Relaxed surfaces of TaLi3O4 (I-43m)

Miller indices refer to the conventional cell with roughly a = 8.4 Å. A slab's termination, or an adsorbate's site, needn't be the most stable one. Unless it was free, the lattice is the bulk crystal's, which may come from another functional.

A (100) slab (36 Li, 48 O and 12 Ta atoms), relaxed in r2SCAN:
96
Lattice="8.4046 0 0 0 8.4046 0 0 0 25.7681" pbc="T T F"
O 7.511 0.893 7.457
O 0.893 7.511 7.457
O 2.987 0.994 7.555
Li 5.095 0.999 7.575
O 0.994 2.987 7.555
Li 3.135 3.135 7.573
Li 7.405 3.31 7.575
Li 0.999 5.095 7.575
Li 5.269 5.269 7.573
O 7.41 5.418 7.555
Li 3.31 7.405 7.575
O 5.418 7.41 7.555
O 5.243 3.162 7.736
O 3.162 5.243 7.736
Ta 1.108 1.108 7.823
Ta 7.296 7.296 7.823
Ta 5.385 3.019 9.585
Ta 3.019 5.385 9.585
Li 3.196 0.866 9.747
O 1.045 1.045 9.671
O 5.241 1.148 9.745
Li 0.866 3.196 9.747
O 7.256 3.164 9.745
O 1.148 5.241 9.745
Li 7.539 5.209 9.747
O 3.164 7.256 9.745
O 7.36 7.36 9.671
Li 5.209 7.539 9.747
O 3.256 3.256 9.819
O 5.149 5.149 9.819
Li 7.367 1.037 9.961
Li 1.037 7.367 9.961
Li 1.027 1.027 11.7
O 5.144 3.261 11.727
O 3.261 5.144 11.727
Li 7.378 7.378 11.7
Li 5.218 0.869 11.801
O 3.171 1.156 11.814
O 1.156 3.171 11.814
Li 7.536 3.186 11.801
Li 0.869 5.218 11.801
O 7.249 5.234 11.814
O 5.234 7.249 11.814
Li 3.186 7.536 11.801
O 7.37 1.034 11.947
O 1.034 7.37 11.947
Ta 3.026 3.026 11.951
Ta 5.379 5.379 11.951
Ta 7.228 1.176 13.817
O 3.168 3.168 13.821
O 5.237 5.237 13.821
Ta 1.176 7.228 13.817
O 0.941 0.941 14.041
Li 3.334 1.016 13.967
O 5.358 1.031 13.954
O 7.373 3.046 13.954
Li 1.016 3.334 13.967
Li 7.389 5.071 13.967
O 1.031 5.358 13.954
O 3.046 7.373 13.954
Li 5.071 7.389 13.967
O 7.463 7.463 14.041
Li 5.229 3.176 14.068
Li 3.176 5.229 14.068
Li 3.165 3.165 15.807
Li 5.24 5.24 15.807
O 7.458 0.947 15.949
O 0.947 7.458 15.949
O 3.054 1.038 16.023
Li 5.068 1.006 16.021
O 1.038 3.054 16.023
Li 7.398 3.336 16.021
Li 1.006 5.068 16.021
O 7.366 5.35 16.023
Li 3.336 7.398 16.021
O 5.35 7.366 16.023
O 5.247 3.157 16.098
O 3.157 5.247 16.098
Ta 1.183 1.183 16.183
Ta 7.222 7.222 16.183
Ta 5.31 3.094 17.945
Ta 3.094 5.31 17.945
O 1.041 1.041 18.032
O 7.364 7.364 18.032
Li 3.203 0.893 18.193
Li 7.338 1.067 18.195
O 5.197 1.215 18.213
Li 0.893 3.203 18.193
O 7.189 3.208 18.213
O 1.215 5.197 18.213
Li 7.512 5.202 18.193
O 3.208 7.189 18.213
Li 1.067 7.338 18.195
Li 5.202 7.512 18.193
O 3.309 3.309 18.311
O 5.096 5.096 18.311

A (310) slab (48 Li, 64 O and 16 Ta atoms), relaxed in r2SCAN:
128
Lattice="8.4046 0 0 -4.2023 13.2888 0 0 0 26.8065" pbc="T T F"
O -1.179 5.649 7.512
Li 5.412 5.952 7.621
Li -0.797 7.515 7.856
O 4.99 7.686 7.998
Li 3.028 7.914 8.013
O 1.111 7.592 8.252
O 3.337 9.691 8.525
O -1.208 9.449 8.64
O 7.211 2.897 8.677
Li 0.776 9.464 8.806
Ta 5.344 9.293 8.935
Li 5.43 2.796 9.135
Ta -1.107 4.682 9.063
O 5.321 4.77 9.316
O -3.282 11.251 9.34
Li -0.897 11.301 9.409
O 1.173 11.278 9.42
O 0.939 4.84 9.505
Li 3.402 4.904 9.657
Ta 3.054 11.283 9.672
Ta 1.174 6.899 9.976
O 3.213 13.131 9.958
Li 7.604 1.713 10.115
O 3.055 6.712 10.126
Li -3.141 13.194 10.06
Li 1.009 13.171 10.105
O -0.926 6.642 10.151
Li 5.074 6.698 10.163
O -1.051 13.161 10.232
O 5.165 1.86 10.747
O 1.053 2.042 10.728
O 5.257 8.689 10.683
Li 3.083 1.825 10.811
O 1.045 8.576 10.836
Li -1.012 8.761 10.926
Li 3.171 8.568 11.097
O -0.947 4.179 11.25
O 3.025 3.985 11.277
Ta 1.126 3.8 11.353
Li 5.123 4.088 11.383
O 3.146 10.616 11.396
Li 1.01 10.428 11.487
O -1.041 10.654 11.54
Li -3.188 10.5 11.704
O 0.954 5.931 11.946
O 5.363 5.979 12.029
Ta -1.196 12.47 11.969
Li 3.265 5.991 12.073
O -3.062 12.573 12.138
Li 3.351 12.649 12.148
Ta -1.154 6.071 12.181
O 0.946 12.654 12.229
Ta 5.407 1.468 12.582
Li 0.833 1.298 12.679
O 7.252 1.285 12.733
O -1.042 7.877 12.745
O 3.259 1.178 12.75
Li 5.248 8.012 12.774
Li 1.02 8.12 12.82
O 3.18 7.976 12.905
O 1.025 3.386 13.198
O 5.238 3.209 13.269
Li -1.022 3.31 13.448
Li 3.167 3.523 13.387
Li -1.035 9.766 13.42
Li 3.18 9.979 13.358
O 1.036 10.08 13.537
O 5.228 9.903 13.608
O -1.023 5.313 13.901
Li 5.222 5.169 13.987
Li 1.046 5.277 14.033
O 3.161 5.412 14.061
Li -3.37 11.99 14.128
O 3.049 12.004 14.074
O -0.944 12.111 14.056
Ta 1.204 11.82 14.224
O 5.149 0.635 14.577
Ta 3.048 7.217 14.625
Li 7.554 0.64 14.658
O 1.14 0.716 14.669
Li -0.938 7.298 14.733
Ta 3.006 0.819 14.837
O 1.161 7.31 14.778
O 5.156 7.358 14.861
Li 1.014 2.789 15.103
O 3.162 2.634 15.267
Li 5.212 2.861 15.319
O 7.348 2.673 15.411
Li 0.921 9.201 15.423
O -1.177 9.304 15.53
Ta 5.328 9.489 15.453
O 3.256 9.11 15.557
Li -1.032 4.721 15.709
Li 3.191 4.527 15.88
O 5.248 4.712 15.97
Li -1.119 11.464 15.995
O 1.054 4.6 16.124
O -3.15 11.246 16.078
O 0.963 11.429 16.059
O 3.152 0.128 16.574
Li 0.872 6.591 16.644
Li 1.061 0.095 16.746
Li 5.211 0.117 16.701
O -1.147 6.577 16.681
O 3.276 6.647 16.656
Li 3.401 11.576 16.691
O 7.415 0.158 16.849
Ta 5.376 6.39 16.83
Ta 7.256 2.005 17.135
Li -0.801 8.385 17.149
O 5.141 8.449 17.301
Li 3.305 1.988 17.398
O 5.375 2.011 17.386
O 0.92 2.038 17.466
O 1.118 8.519 17.49
Ta 3.095 8.606 17.744
Li 1.228 10.492 17.672
Ta 1.142 3.996 17.872
Li 4.978 3.825 18.001
O 3.009 10.391 18.13
O 2.994 3.84 18.166
O -0.865 3.598 18.281
O 5.313 5.697 18.554
Li -1.174 5.375 18.793
O 0.788 5.603 18.809
Li 3.405 5.774 18.95
Li 1.209 7.337 19.186
O 3.024 7.64 19.295
